Relaxed crystal structures

CsOH·2H2O (P4mm), relaxed in r2SCAN+rVV10:
{"group": "P4mm", "cell": {"a": 4.75, "c": 4.307}, "sites": [["Cs", "1b", 0.5, 0.5, 0.531], ["O", "1a", 0, 0, 0.2868], ["O", "2c", 0.5, 0, -0.0217], ["H", "1a", 0, 0, 0.5107], ["H", "4e", 0.3299, 0, 0.1112]]}

CsOH (Cmc21), relaxed in r2SCAN+rVV10:
{"group": "Cmc2_1", "cell": {"a": 4.277, "b": 11.262, "c": 4.438}, "sites": [["Cs", "4a", 0, 0.3609, 0.25], ["O", "4a", 0, 0.0913, 0.2223], ["H", "4a", 0, 0.0323, 0.3826]]}

CsCl·2H2O (P4mm), relaxed in r2SCAN+rVV10:
{"group": "P4mm", "cell": {"a": 4.947, "c": 4.857}, "sites": [["Cs", "1b", 0.5, 0.5, 0.61], ["Cl", "1a", 0, 0, 0.4167], ["O", "2c", 0.5, 0, 0.004], ["H", "4e", 0.3437, 0, 0.126]]}
